Relaxed structures: I41/a HfGeO4(001) on C2/c ZnSiO3(110)

3 cells of HfGeO4(001) on 2 of ZnSiO3(110), with [110] along [1-10]; the film is strained by +1.1% and −4.7% in the plane and +1.9% along its normal. The learned potential PET-MAD placed the film on the substrate, for up to three pairs of terminations. DFT then relaxed up to 6 Å on each side of the interface, with the rest of the substrate held and the rest of the film rigid, and the same atoms of each slab alone.

The interface (21 Ge, 21 Hf, 156 O, 24 Si and 24 Zn atoms), relaxed in r2SCAN+rVV10:
246
Lattice="-1.743 6.426 0 -10.5673 0 0 0 0 51.2" pbc="T T F"
O -10.232 5.266 6.652
O -4.948 5.266 6.652
O -10.155 2.439 7.155
O -4.872 2.439 7.155
Zn -9.141 0.516 7.294
Zn -3.858 0.516 7.294
Si -10.137 4.017 7.625
Si -4.854 4.017 7.625
O -7.288 6.35 8.074
O -2.005 6.35 8.074
Zn -6.276 1.723 8.324
Zn -0.992 1.723 8.324
O -11.509 3.978 8.627
O -6.226 3.978 8.627
O -8.855 4.188 8.645
O -3.572 4.188 8.645
O -8.033 1.088 8.857
O -2.749 1.088 8.857
Si -7.483 5.01 8.937
Si -2.2 5.01 8.937
Si -8.48 1.399 10.378
Si -3.196 1.399 10.378
O -10.013 2.017 10.356
O -4.729 2.017 10.356
O -7.592 5.383 10.511
O -2.309 5.383 10.511
O -7.352 2.472 10.896
O -2.068 2.472 10.896
Zn -9.195 4.825 11.349
Zn -3.911 4.825 11.349
O -8.458 0.181 11.46
O -3.175 0.181 11.46
Si -11.121 2.445 11.509
Si -5.838 2.445 11.509
O -10.752 3.924 12.013
O -5.468 3.924 12.013
Zn -11.833 5.697 12.222
Zn -6.55 5.697 12.222
O -5.782 1.278 12.641
O -0.499 1.278 12.641
O -8.216 5.031 13.139
O -2.933 5.031 13.139
Zn -7.449 0.612 13.557
Zn -2.165 0.612 13.557
O -8.53 2.385 13.766
O -3.247 2.385 13.766
O -10.858 6.125 14.227
O -5.574 6.125 14.227
Si -8.222 3.879 14.294
Si -2.938 3.879 14.294
Zn -10.09 1.469 14.41
Zn -4.807 1.469 14.41
O -6.755 3.898 15.009
O -1.471 3.898 15.009
O -6.367 0.829 15.33
O -1.083 0.829 15.33
O -9.397 4.26 15.369
O -4.113 4.26 15.369
Si -10.864 4.975 15.385
Si -5.58 4.975 15.385
Si -6.676 1.363 16.821
Si -1.392 1.363 16.821
O -8.142 2.078 16.837
O -2.859 2.078 16.837
O -11.172 5.509 16.876
O -5.889 5.509 16.876
O -10.784 2.44 17.197
O -5.501 2.44 17.197
Zn -7.449 4.87 17.796
Zn -2.165 4.87 17.796
Si -9.317 2.46 17.912
Si -4.034 2.46 17.912
O -6.681 0.214 17.978
O -1.398 0.214 17.978
O -9.009 3.953 18.439
O -3.725 3.953 18.439
Zn -10.09 5.726 18.648
Zn -4.807 5.726 18.648
O -9.323 1.307 19.067
O -4.039 1.307 19.067
O -11.757 5.06 19.565
O -6.473 5.06 19.565
Zn -5.706 0.641 19.983
Zn -0.422 0.641 19.983
O -6.843 2.403 20.209
O -1.45 2.434 20.157
Si -6.475 3.888 20.686
Si -1.117 3.91 20.725
O -3.837 6.119 20.66
Zn -2.997 1.55 20.804
O -9.037 6.205 20.813
Zn -8.387 1.48 20.896
O -4.969 3.824 21.307
O -10.186 3.946 21.38
O -10.062 0.918 21.649
Si -3.806 4.904 21.733
O -2.335 4.231 21.777
O -4.418 0.975 21.867
O -7.529 4.352 21.888
Si -9.084 5.019 21.945
Si -10.161 1.388 23.18
O -8.613 1.925 23.34
O -4.266 5.193 23.265
O -9.419 5.454 23.449
Si -4.516 1.262 23.454
O -0.717 2.531 23.483
O -5.906 2.136 23.657
Zn -6.034 4.496 23.651
O -3.221 2.101 24.015
O -10.523 0.146 24.127
O -6.446 6.343 24.323
Si -7.387 2.157 24.403
Si -1.832 2.672 24.674
O -7.449 3.726 24.735
Zn -3.264 5.612 24.83
Zn -8.14 5.632 24.938
Zn -10.84 5.744 25.114
O -1.938 4.209 25.25
O -7.559 0.918 25.473
O -1.192 2.006 26.017
O -4.093 6.221 26.536
O -10.277 4.525 26.58
O -9.672 0.656 26.753
O -3.446 2.895 26.813
O -7.424 5.303 26.804
O -6.397 2.541 26.892
Ge -0.781 0.577 27.321
Hf -1.644 3.624 27.507
Hf -8.025 1.51 27.625
Ge -8.907 4.771 27.647
Ge -4.888 2.646 27.692
Hf -5.694 5.828 27.768
O -2.339 5.426 28.241
O -8.821 3.215 28.414
O -4.739 1.095 28.532
O -0.909 1.934 28.48
O -9.08 6.27 28.55
O -4.966 4.153 28.621
O -2.683 0.036 29.42
O -2.853 3.099 29.441
O -10.884 4.309 29.353
O -9.319 0.969 29.451
O -6.8 2.157 29.486
O -7.032 5.184 29.462
Ge -10.998 5.83 30.231
Ge -2.785 1.565 30.287
Hf -10.164 2.604 30.3
Ge -6.899 3.672 30.346
Hf -3.657 4.759 30.32
Hf -6.044 0.468 30.354
O -1.944 5.66 31.119
O -4.299 1.37 31.173
O -1.287 1.717 31.186
O -8.438 3.508 31.174
O -5.385 3.873 31.213
O -9.51 5.996 31.179
O -9.607 1.379 32.111
O -6.566 1.712 32.108
O -3.133 3.522 32.099
O -10.683 3.857 32.088
O -7.241 5.656 32.105
O -4.206 5.998 32.097
Hf -0.747 0.467 32.957
Ge -8.084 1.539 32.972
Hf -4.85 2.609 32.957
Ge -1.62 3.681 32.972
Hf -8.954 4.751 32.957
Ge -5.723 5.823 32.972
O -8.011 0.019 33.851
O -4.059 0.915 33.855
O -1.547 2.161 33.851
O -8.162 3.057 33.855
O -5.651 4.303 33.851
O -1.698 5.199 33.855
O -10.061 1.091 34.753
O -6.112 1.985 34.751
O -3.597 3.232 34.753
O -10.215 4.128 34.751
O -7.701 5.375 34.753
O -3.751 6.269 34.751
Ge -6.031 0.468 35.634
Hf -2.8 1.539 35.649
Ge -10.135 2.61 35.634
Hf -6.903 3.681 35.649
Ge -3.671 4.752 35.634
Hf -11.006 5.823 35.649
O -7.54 0.29 36.515
O -4.523 0.645 36.515
O -1.076 2.432 36.515
O -8.627 2.787 36.515
O -5.179 4.574 36.515
O -2.163 4.929 36.515
O -2.257 0.29 37.414
O -9.807 0.646 37.415
O -6.36 2.432 37.414
O -3.343 2.788 37.415
O -10.463 4.574 37.414
O -7.446 4.93 37.415
Ge -0.748 0.468 38.296
Hf -8.082 1.538 38.281
Ge -4.852 2.61 38.296
Hf -1.619 3.68 38.281
Ge -8.955 4.752 38.296
Hf -5.722 5.822 38.281
O -4.779 1.09 39.175
O -0.826 1.986 39.178
O -8.883 3.232 39.175
O -4.93 4.128 39.178
O -2.419 5.374 39.175
O -9.033 6.27 39.178
O -2.72 0.012 40.097
O -9.348 0.923 40.097
O -6.824 2.154 40.097
O -2.884 3.065 40.097
O -10.927 4.296 40.097
O -6.987 5.207 40.097
Hf -6.035 0.466 40.997
Ge -2.802 1.538 40.959
Hf -10.138 2.608 40.997
Ge -6.906 3.68 40.959
Hf -3.674 4.75 40.997
Ge -11.009 5.822 40.959
O -4.333 1.37 41.8
O -1.272 1.703 41.801
O -8.436 3.512 41.8
O -5.375 3.845 41.801
O -1.972 5.654 41.8
O -9.479 5.987 41.801
O -9.566 1.312 42.83
O -6.606 1.763 42.829
O -3.102 3.454 42.83
O -10.71 3.905 42.829
O -7.205 5.596 42.83
O -4.246 6.047 42.829
Hf -0.751 0.465 43.529
Hf -4.854 2.607 43.529
Hf -8.958 4.749 43.529
Ge -8.086 1.537 43.797
Ge -1.622 3.679 43.797
Ge -5.726 5.821 43.797
O -4.274 0.956 44.556
O -1.331 2.118 44.555
O -8.378 3.098 44.556
O -5.434 4.26 44.555
O -1.914 5.24 44.556
O -9.537 6.402 44.555

The strained slab of I41/a HfGeO4(001) alone (21 Ge, 21 Hf and 84 O atoms), relaxed in r2SCAN+rVV10:
126
Lattice="-1.743 6.426 0 -10.5673 0 0 0 0 32" pbc="T T F"
O -2.318 0.083 7.077
O -9.746 0.85 7.078
O -6.422 2.225 7.077
O -3.282 2.992 7.077
O -10.525 4.367 7.077
O -7.386 5.135 7.077
Ge -0.749 0.467 7.805
Ge -4.852 2.609 7.805
Ge -8.956 4.751 7.805
Hf -8.084 1.538 8.056
Hf -1.62 3.68 8.056
Hf -5.724 5.822 8.056
O -4.688 1.144 8.802
O -0.913 1.932 8.801
O -8.791 3.286 8.802
O -5.017 4.074 8.801
O -2.327 5.428 8.802
O -9.12 6.216 8.801
O -9.336 0.949 9.821
O -6.83 2.129 9.822
O -2.872 3.091 9.821
O -10.934 4.271 9.822
O -6.976 5.233 9.821
O -4.47 6.413 9.822
Ge -2.797 1.539 10.637
Ge -6.901 3.681 10.637
Ge -11.004 5.823 10.637
Hf -6.029 0.469 10.697
Hf -10.133 2.611 10.697
Hf -3.669 4.753 10.697
O -4.309 1.37 11.53
O -1.286 1.71 11.528
O -8.412 3.512 11.53
O -5.389 3.852 11.528
O -1.948 5.654 11.53
O -9.493 5.994 11.528
O -9.599 1.376 12.47
O -6.563 1.705 12.47
O -3.135 3.518 12.47
O -10.667 3.847 12.47
O -7.238 5.66 12.47
O -4.203 5.989 12.47
Hf -0.744 0.469 13.321
Ge -8.081 1.54 13.336
Hf -4.848 2.611 13.321
Ge -1.617 3.682 13.336
Hf -8.951 4.753 13.321
Ge -5.721 5.824 13.336
O -8.009 0.02 14.215
O -4.056 0.916 14.219
O -1.545 2.162 14.215
O -8.159 3.058 14.219
O -5.648 4.304 14.215
O -1.695 5.2 14.219
O -10.059 1.092 15.117
O -6.109 1.987 15.116
O -3.595 3.234 15.117
O -10.213 4.129 15.116
O -7.698 5.376 15.117
O -3.749 6.271 15.116
Ge -6.029 0.469 15.998
Hf -2.797 1.541 16.013
Ge -10.132 2.611 15.998
Hf -6.901 3.683 16.013
Ge -3.668 4.753 15.998
Hf -11.004 5.825 16.013
O -7.537 0.291 16.879
O -4.52 0.647 16.879
O -1.073 2.433 16.879
O -8.624 2.789 16.879
O -5.176 4.575 16.879
O -2.16 4.931 16.879
O -2.254 0.292 17.778
O -9.804 0.647 17.779
O -6.357 2.434 17.778
O -3.341 2.789 17.779
O -10.461 4.576 17.778
O -7.444 4.931 17.779
Hf -8.08 1.54 18.645
Hf -1.616 3.682 18.645
Hf -5.719 5.824 18.645
Ge -0.746 0.469 18.66
Ge -4.849 2.611 18.66
Ge -8.953 4.753 18.66
O -4.777 1.091 19.539
O -0.824 1.987 19.542
O -8.88 3.233 19.539
O -4.927 4.129 19.542
O -2.416 5.375 19.539
O -9.031 6.271 19.542
O -2.718 0.013 20.461
O -9.345 0.924 20.461
O -6.821 2.155 20.461
O -2.881 3.066 20.461
O -10.924 4.298 20.461
O -6.985 5.208 20.461
Ge -2.8 1.54 21.324
Ge -6.903 3.682 21.324
Ge -11.007 5.824 21.324
Hf -6.032 0.468 21.361
Hf -10.136 2.61 21.361
Hf -3.672 4.752 21.361
O -4.33 1.372 22.165
O -1.269 1.705 22.165
O -8.434 3.514 22.165
O -5.373 3.847 22.165
O -1.97 5.656 22.165
O -9.476 5.989 22.165
O -9.563 1.314 23.194
O -6.604 1.764 23.193
O -3.099 3.456 23.194
O -10.707 3.906 23.193
O -7.203 5.598 23.194
O -4.244 6.048 23.193
Hf -0.748 0.467 23.893
Hf -4.852 2.609 23.893
Hf -8.955 4.751 23.893
Ge -8.084 1.538 24.161
Ge -1.62 3.68 24.161
Ge -5.723 5.822 24.161
O -4.272 0.958 24.92
O -1.328 2.119 24.919
O -8.375 3.1 24.92
O -5.431 4.261 24.919
O -1.911 5.242 24.92
O -9.535 6.403 24.919
